Relaxed structures from a DFT study of F at the coincidence interface of Rh(111) with N-terminated TiN(111)

They can include metastable forms and reference structures, such as a clean host or a free molecule. Learned potentials proposed many of the starting structures, and made any amorphous part.

A slab (FN52Rh95Ti39), relaxed in r2SCAN with the first 42 atoms held:
187
Lattice="10.7495 0 0 -5.3747 9.3093 0 0 0 32.72" pbc="T T F"
Ti 4.55 0.288 12.48
Ti 7.422 0.958 12.477
Ti -0.469 1.658 12.48
Ti 2.421 2.4 12.529
Ti 5.373 3.112 12.477
Ti 8.263 3.81 12.477
Ti 0.378 4.551 12.488
Ti 3.299 5.223 12.488
Ti 6.228 5.936 12.48
Ti -1.627 6.724 12.529
Ti 1.257 7.416 12.488
Ti 4.141 8.067 12.529
Ti -3.73 8.833 12.622
N 0.759 2.892 13.415
N 3.698 3.566 13.418
N -1.256 5.034 13.418
N 1.645 5.73 13.367
N 4.545 6.382 13.415
N -0.37 7.916 13.415
N 2.493 8.59 13.418
N 2.907 0.768 13.537
N 5.789 1.435 13.547
N 8.667 2.158 13.547
N 6.601 4.289 13.547
N -3.284 7.118 13.537
N 5.31 9.304 13.537
Rh 4.339 1.011 15.246
Rh 9.76 1.114 15.246
Rh 6.96 5.757 15.246
Rh 1.761 1.071 15.317
Rh 6.95 1.084 15.296
Rh 8.39 3.339 15.296
Rh 0.394 3.373 15.324
Rh 3.078 3.438 15.32
Rh 5.717 3.459 15.296
Rh -1.057 5.635 15.32
Rh 1.645 5.73 15.347
Rh 4.311 5.826 15.324
Rh -2.448 7.959 15.317
Rh 0.228 7.992 15.324
Rh 2.913 8.118 15.32
Rh 5.621 8.16 15.317
F 0.817 9.07 3.86
Ti 0.818 9.071 5.623
N 5.772 1.449 6.375
N -0.436 7.869 6.377
N 2.491 8.592 6.375
N 10.725 0.009 6.536
N 2.88 0.712 6.526
N 8.673 2.152 6.514
N 0.818 2.861 6.527
N 3.713 3.557 6.527
N 6.61 4.287 6.525
N -1.233 5.029 6.526
N 1.65 5.731 6.509
N 4.529 6.451 6.526
N -3.307 7.176 6.536
Ti 6.999 2.58 7.24
Ti 0.011 6.265 7.245
Ti 2.855 6.966 7.243
Ti 9.033 0.467 7.254
Ti 1.219 1.191 7.306
Ti 4.163 1.863 7.255
Ti -0.832 3.36 7.288
Ti 2.066 4.05 7.285
Ti 4.947 4.772 7.276
Ti -2.901 5.495 7.284
Ti 5.777 7.643 7.294
Ti -2.023 8.362 7.262
N -0.414 1.673 8.832
N 2.458 2.385 8.832
N 5.373 3.077 8.788
N 8.273 3.834 8.817
N 0.409 4.524 8.82
N 3.306 5.236 8.817
N 6.195 5.973 8.818
N -1.645 6.709 8.798
N 4.106 8.12 8.797
N -3.748 8.835 8.845
N 4.473 0.255 8.871
N 7.478 0.994 8.857
N 1.244 7.344 8.857
Ti 5.799 1.399 9.862
Ti 8.674 2.165 9.934
Ti 0.808 2.87 9.938
Ti 3.711 3.542 9.938
Ti 6.613 4.286 9.927
Ti -1.259 5.039 9.936
Ti 1.649 5.723 9.918
Ti 4.532 6.42 9.928
Ti -0.389 7.902 9.865
Ti 2.465 8.607 9.871
Ti 10.735 0.005 9.973
Ti 2.876 0.71 9.976
Ti -3.325 7.185 9.97
N 2.066 4.043 11.137
N 4.963 4.769 11.14
N -0.012 6.213 11.127
N 2.895 6.921 11.126
N 0.817 9.08 11.129
N 9.082 0.483 11.161
N 1.218 1.184 11.198
N 4.134 1.908 11.163
N 7.018 2.629 11.157
N -0.838 3.349 11.156
N -2.907 5.488 11.155
N 5.783 7.643 11.18
N -2.091 8.357 11.188
Rh 0.305 0.336 17.486
Rh 3.02 0.279 17.486
Rh 5.676 0.287 17.486
Rh 8.349 0.323 17.488
Rh -1.029 2.632 17.486
Rh 1.682 2.632 17.503
Rh 4.361 2.629 17.486
Rh 7.021 2.626 17.51
Rh -2.398 4.929 17.488
Rh 0.309 4.947 17.506
Rh 2.992 4.963 17.506
Rh 5.667 4.963 17.488
Rh -1.056 7.248 17.505
Rh -3.761 7.266 17.497
Rh 1.637 7.281 17.505
Rh 4.312 7.312 17.504
Rh 0.304 1.849 19.676
Rh 2.992 1.849 19.685
Rh 5.676 1.85 19.677
Rh 8.366 1.851 19.677
Rh -1.042 4.177 19.681
Rh 1.647 4.175 19.698
Rh 4.333 4.176 19.68
Rh 7.02 4.179 19.678
Rh -2.387 6.504 19.696
Rh 0.301 6.506 19.691
Rh 2.99 6.508 19.691
Rh 5.676 6.507 19.686
Rh -3.729 8.838 19.689
Rh -1.047 8.834 19.677
Rh 1.646 8.835 19.682
Rh 4.336 8.836 19.687
Rh 1.648 1.076 21.883
Rh 4.335 1.075 21.885
Rh 7.024 1.077 21.888
Rh 9.712 1.082 21.885
Rh 0.306 3.409 21.889
Rh 2.987 3.404 21.894
Rh 5.676 3.401 21.888
Rh 8.366 3.405 21.888
Rh -1.043 5.731 21.882
Rh 1.647 5.725 21.893
Rh 4.333 5.728 21.879
Rh 7.018 5.725 21.896
Rh -2.381 8.059 21.899
Rh 0.308 8.054 21.884
Rh 2.99 8.057 21.887
Rh 5.673 8.059 21.898
Rh 0.309 0.307 24.058
Rh 2.984 0.305 24.058
Rh 5.678 0.299 24.06
Rh 8.368 0.3 24.061
Rh -1.028 2.637 24.065
Rh 4.32 2.631 24.066
Rh 7.021 2.627 24.062
Rh 1.644 2.659 24.11
Rh 0.329 4.939 24.115
Rh 2.961 4.936 24.115
Rh -2.381 4.959 24.059
Rh 5.666 4.956 24.058
Rh -3.732 7.282 24.064
Rh -1.039 7.275 24.058
Rh 1.648 7.268 24.069
Rh 4.331 7.273 24.058
Rh 0.286 1.826 26.197
Rh 3.009 1.823 26.197
Rh 5.68 1.852 26.219
Rh 8.366 1.853 26.219
Rh -1.072 4.178 26.198
Rh 4.368 4.176 26.198
Rh 7.023 4.178 26.217
Rh -2.38 6.503 26.213
Rh 0.29 6.534 26.197
Rh 3.007 6.535 26.198
Rh 5.675 6.502 26.214
Rh -3.727 8.838 26.213
Rh -1.04 8.834 26.215
Rh 1.648 8.834 26.219
Rh 4.336 8.834 26.216

A slab (N52Rh96Ti39), relaxed in r2SCAN with the first 42 atoms held:
187
Lattice="10.7495 0 0 -5.3747 9.3093 0 0 0 32.72" pbc="T T F"
Ti 4.55 0.288 12.48
Ti 7.422 0.958 12.477
Ti -0.469 1.658 12.48
Ti 2.421 2.4 12.529
Ti 5.373 3.112 12.477
Ti 8.263 3.81 12.477
Ti 0.378 4.551 12.488
Ti 3.299 5.223 12.488
Ti 6.228 5.936 12.48
Ti -1.627 6.724 12.529
Ti 1.257 7.416 12.488
Ti 4.141 8.067 12.529
Ti -3.73 8.833 12.622
N 0.759 2.892 13.415
N 3.698 3.566 13.418
N -1.256 5.034 13.418
N 1.645 5.73 13.367
N 4.545 6.382 13.415
N -0.37 7.916 13.415
N 2.493 8.59 13.418
N 2.907 0.768 13.537
N 5.789 1.435 13.547
N 8.667 2.158 13.547
N 6.601 4.289 13.547
N -3.284 7.118 13.537
N 5.31 9.304 13.537
Rh 4.339 1.011 15.246
Rh 9.76 1.114 15.246
Rh 6.96 5.757 15.246
Rh 1.761 1.071 15.317
Rh 6.95 1.084 15.296
Rh 8.39 3.339 15.296
Rh 0.394 3.373 15.324
Rh 3.078 3.438 15.32
Rh 5.717 3.459 15.296
Rh -1.057 5.635 15.32
Rh 1.645 5.73 15.347
Rh 4.311 5.826 15.324
Rh -2.448 7.959 15.317
Rh 0.228 7.992 15.324
Rh 2.913 8.118 15.32
Rh 5.621 8.16 15.317
Ti 0.818 9.07 5.747
N 5.78 1.428 6.377
N -0.423 7.886 6.381
N 2.469 8.595 6.379
N 10.711 0.01 6.533
N 2.876 0.713 6.524
N 8.676 2.154 6.513
N 0.817 2.861 6.521
N 3.717 3.544 6.524
N 6.619 4.281 6.522
N -1.224 5.04 6.523
N 1.651 5.727 6.508
N 4.52 6.446 6.523
N -3.306 7.185 6.532
Ti 9.048 0.485 7.285
Ti 1.211 1.193 7.319
Ti 4.142 1.866 7.287
Ti 7.019 2.598 7.272
Ti -0.826 3.365 7.301
Ti 2.068 4.04 7.3
Ti 4.95 4.765 7.287
Ti -2.898 5.5 7.295
Ti 0.018 6.244 7.277
Ti 2.862 6.939 7.274
Ti 5.77 7.643 7.304
Ti -2.051 8.369 7.293
N 7.48 0.997 8.85
N -0.416 1.672 8.813
N 2.461 2.384 8.812
N 5.374 3.078 8.776
N 8.27 3.832 8.798
N 0.409 4.527 8.801
N 3.306 5.241 8.8
N 6.195 5.972 8.804
N -1.646 6.709 8.787
N 4.107 8.118 8.786
N -3.745 8.834 8.826
N 4.471 0.256 8.864
N 1.244 7.34 8.85
Ti 5.8 1.401 9.876
Ti 8.673 2.164 9.947
Ti 0.807 2.869 9.945
Ti 3.715 3.547 9.948
Ti 6.609 4.286 9.937
Ti -1.266 5.037 9.946
Ti 1.647 5.725 9.93
Ti 4.536 6.424 9.937
Ti -0.389 7.904 9.877
Ti 2.465 8.61 9.884
Ti 10.739 0 9.981
Ti 2.878 0.712 9.986
Ti -3.322 7.181 9.977
N 2.065 4.043 11.135
N 4.963 4.77 11.141
N -0.012 6.212 11.127
N 2.895 6.922 11.126
N 0.817 9.08 11.131
N 9.081 0.482 11.16
N 1.22 1.185 11.195
N 4.134 1.91 11.163
N 7.018 2.629 11.159
N -0.838 3.348 11.154
N -2.906 5.488 11.157
N 5.782 7.644 11.181
N -2.09 8.356 11.188
Rh 0.305 0.336 17.485
Rh 3.02 0.28 17.485
Rh 5.676 0.287 17.487
Rh 8.35 0.323 17.488
Rh -1.029 2.633 17.488
Rh 1.682 2.632 17.504
Rh 4.361 2.63 17.487
Rh 7.02 2.627 17.511
Rh -2.397 4.929 17.488
Rh 0.308 4.948 17.508
Rh 2.992 4.963 17.508
Rh 5.666 4.963 17.487
Rh -1.055 7.248 17.504
Rh -3.76 7.266 17.484
Rh 1.637 7.28 17.508
Rh 4.311 7.312 17.503
Rh 0.304 1.847 19.678
Rh 2.991 1.847 19.688
Rh 5.676 1.851 19.678
Rh 8.365 1.852 19.679
Rh -1.044 4.178 19.683
Rh 1.647 4.175 19.694
Rh 4.335 4.178 19.683
Rh 7.02 4.179 19.679
Rh -2.39 6.507 19.688
Rh 0.298 6.508 19.694
Rh 2.993 6.509 19.694
Rh 5.68 6.51 19.677
Rh -3.729 8.833 19.68
Rh -1.047 8.835 19.678
Rh 1.646 8.836 19.683
Rh 4.336 8.837 19.688
Rh 1.647 1.077 21.891
Rh 4.337 1.074 21.888
Rh 7.024 1.078 21.891
Rh 9.71 1.08 21.888
Rh 0.302 3.407 21.887
Rh 2.992 3.402 21.89
Rh 5.679 3.401 21.891
Rh 8.363 3.405 21.891
Rh -1.042 5.731 21.89
Rh 1.647 5.731 21.89
Rh 4.333 5.728 21.887
Rh 7.019 5.73 21.888
Rh -2.384 8.058 21.89
Rh 0.307 8.058 21.887
Rh 2.991 8.06 21.89
Rh 5.677 8.058 21.89
Rh 0.303 0.302 24.068
Rh 2.99 0.299 24.068
Rh 5.678 0.299 24.068
Rh 8.367 0.301 24.069
Rh -1.041 2.63 24.068
Rh 1.645 2.628 24.067
Rh 4.333 2.625 24.069
Rh 7.021 2.628 24.07
Rh -2.388 4.958 24.069
Rh 0.3 4.957 24.072
Rh 2.989 4.953 24.072
Rh 5.675 4.955 24.068
Rh -3.731 7.283 24.068
Rh -1.041 7.284 24.068
Rh 1.648 7.283 24.073
Rh 4.334 7.282 24.067
Rh 0.305 1.852 26.221
Rh 2.994 1.852 26.221
Rh 5.681 1.853 26.223
Rh 8.366 1.853 26.223
Rh -1.039 4.179 26.223
Rh 1.649 4.179 26.222
Rh 4.338 4.179 26.223
Rh 7.024 4.179 26.223
Rh -2.383 6.506 26.221
Rh 0.305 6.507 26.222
Rh 2.994 6.507 26.222
Rh 5.68 6.506 26.221
Rh -3.725 8.834 26.221
Rh -1.038 8.835 26.221
Rh 1.649 8.836 26.223
Rh 4.336 8.836 26.222

A slab (FN52Rh96Ti39), relaxed in r2SCAN with the first 42 atoms held:
188
Lattice="10.7495 0 0 -5.3747 9.3093 0 0 0 32.72" pbc="T T F"
Ti 4.55 0.288 12.48
Ti 7.422 0.958 12.477
Ti -0.469 1.658 12.48
Ti 2.421 2.4 12.529
Ti 5.373 3.112 12.477
Ti 8.263 3.81 12.477
Ti 0.378 4.551 12.488
Ti 3.299 5.223 12.488
Ti 6.228 5.936 12.48
Ti -1.627 6.724 12.529
Ti 1.257 7.416 12.488
Ti 4.141 8.067 12.529
Ti -3.73 8.833 12.622
N 0.759 2.892 13.415
N 3.698 3.566 13.418
N -1.256 5.034 13.418
N 1.645 5.73 13.367
N 4.545 6.382 13.415
N -0.37 7.916 13.415
N 2.493 8.59 13.418
N 2.907 0.768 13.537
N 5.789 1.435 13.547
N 8.667 2.158 13.547
N 6.601 4.289 13.547
N -3.284 7.118 13.537
N 5.31 9.304 13.537
Rh 4.339 1.011 15.246
Rh 9.76 1.114 15.246
Rh 6.96 5.757 15.246
Rh 1.761 1.071 15.317
Rh 6.95 1.084 15.296
Rh 8.39 3.339 15.296
Rh 0.394 3.373 15.324
Rh 3.078 3.438 15.32
Rh 5.717 3.459 15.296
Rh -1.057 5.635 15.32
Rh 1.645 5.73 15.347
Rh 4.311 5.826 15.324
Rh -2.448 7.959 15.317
Rh 0.228 7.992 15.324
Rh 2.913 8.118 15.32
Rh 5.621 8.16 15.317
F 7.019 2.625 3.862
Ti 7.019 2.627 5.625
N 5.766 1.421 6.377
N 8.69 2.145 6.377
N 6.601 4.315 6.377
N 10.73 0.003 6.536
N 2.892 0.725 6.536
N 0.798 2.871 6.526
N 3.709 3.575 6.515
N -1.254 5.02 6.515
N 1.645 5.73 6.519
N 4.544 6.426 6.526
N -3.314 7.152 6.536
N -0.408 7.893 6.526
N 2.479 8.595 6.515
Ti -0.892 3.335 7.247
Ti 4.987 4.731 7.247
Ti 0.838 9.124 7.247
Ti 9.06 0.522 7.252
Ti 1.23 1.199 7.294
Ti 4.176 1.912 7.253
Ti 2.044 4.054 7.284
Ti -2.927 5.446 7.252
Ti -0.007 6.222 7.284
Ti 2.896 6.914 7.284
Ti 5.776 7.636 7.293
Ti -2.072 8.355 7.293
N 4.553 0.259 8.797
N -0.446 1.675 8.797
N 2.449 2.386 8.829
N 0.411 4.541 8.82
N 3.291 5.256 8.82
N 6.202 5.947 8.797
N -1.653 6.705 8.829
N 1.232 7.393 8.82
N 4.138 8.098 8.829
N -3.73 8.833 8.833
N 7.45 0.896 8.859
N 5.305 3.12 8.859
N 8.304 3.865 8.859
Ti 5.813 1.448 9.865
Ti 8.644 2.171 9.865
Ti 0.792 2.876 9.933
Ti 3.702 3.554 9.94
Ti 6.602 4.261 9.864
Ti -1.268 5.036 9.941
Ti 1.644 5.73 9.918
Ti 4.543 6.419 9.932
Ti -0.401 7.896 9.932
Ti 2.501 8.599 9.941
Ti 2.871 0.725 9.97
Ti -3.303 7.171 9.97
Ti 5.366 9.295 9.97
N 7.019 2.627 11.142
N -0.847 3.335 11.147
N 2.041 4.054 11.136
N 4.965 4.77 11.147
N -0.005 6.225 11.136
N 2.898 6.911 11.136
N 0.816 9.085 11.147
N 9.088 0.482 11.161
N 1.23 1.184 11.181
N 4.128 1.908 11.161
N -2.907 5.491 11.161
N 5.789 7.644 11.181
N -2.085 8.362 11.181
Rh 0.304 0.338 17.483
Rh 3.02 0.282 17.483
Rh 5.675 0.289 17.486
Rh 8.349 0.325 17.486
Rh -1.029 2.635 17.486
Rh 1.682 2.634 17.503
Rh 4.36 2.631 17.486
Rh 7.02 2.629 17.509
Rh -2.398 4.931 17.486
Rh 0.308 4.95 17.506
Rh 2.991 4.965 17.506
Rh 5.665 4.965 17.486
Rh -1.056 7.25 17.503
Rh -3.762 7.267 17.483
Rh 1.637 7.282 17.506
Rh 4.311 7.314 17.503
Rh 0.303 1.85 19.676
Rh 2.991 1.85 19.685
Rh 5.676 1.853 19.677
Rh 8.364 1.855 19.677
Rh -1.045 4.181 19.68
Rh 1.646 4.178 19.691
Rh 4.334 4.181 19.681
Rh 7.019 4.183 19.676
Rh -2.391 6.509 19.685
Rh 0.297 6.511 19.691
Rh 2.992 6.512 19.692
Rh 5.679 6.513 19.676
Rh -3.73 8.836 19.676
Rh -1.048 8.837 19.676
Rh 1.645 8.839 19.681
Rh 4.335 8.84 19.686
Rh 1.646 1.081 21.887
Rh 4.336 1.078 21.884
Rh 7.023 1.082 21.888
Rh 9.709 1.084 21.885
Rh 0.301 3.411 21.883
Rh 2.991 3.406 21.887
Rh 5.677 3.405 21.887
Rh 8.362 3.409 21.887
Rh -1.043 5.735 21.886
Rh 1.646 5.735 21.887
Rh 4.331 5.732 21.883
Rh 7.017 5.734 21.884
Rh -2.385 8.062 21.887
Rh 0.306 8.062 21.883
Rh 2.99 8.064 21.887
Rh 5.676 8.062 21.887
Rh 0.302 0.306 24.064
Rh 2.989 0.304 24.064
Rh 5.677 0.304 24.064
Rh 8.366 0.306 24.065
Rh -1.043 2.634 24.064
Rh 1.643 2.632 24.063
Rh 4.331 2.629 24.065
Rh 7.019 2.633 24.066
Rh -2.389 4.962 24.064
Rh 0.299 4.961 24.068
Rh 2.987 4.958 24.068
Rh 5.674 4.959 24.064
Rh -3.732 7.288 24.064
Rh -1.043 7.288 24.063
Rh 1.646 7.288 24.068
Rh 4.332 7.286 24.064
Rh 0.303 1.857 26.217
Rh 2.992 1.856 26.217
Rh 5.679 1.858 26.219
Rh 8.365 1.858 26.219
Rh -1.041 4.184 26.219
Rh 1.648 4.183 26.217
Rh 4.336 4.184 26.218
Rh 7.022 4.183 26.219
Rh -2.384 6.51 26.217
Rh 0.303 6.512 26.217
Rh 2.992 6.512 26.217
Rh 5.679 6.511 26.217
Rh -3.727 8.839 26.217
Rh -1.039 8.839 26.217
Rh 1.647 8.84 26.219
Rh 4.335 8.84 26.218
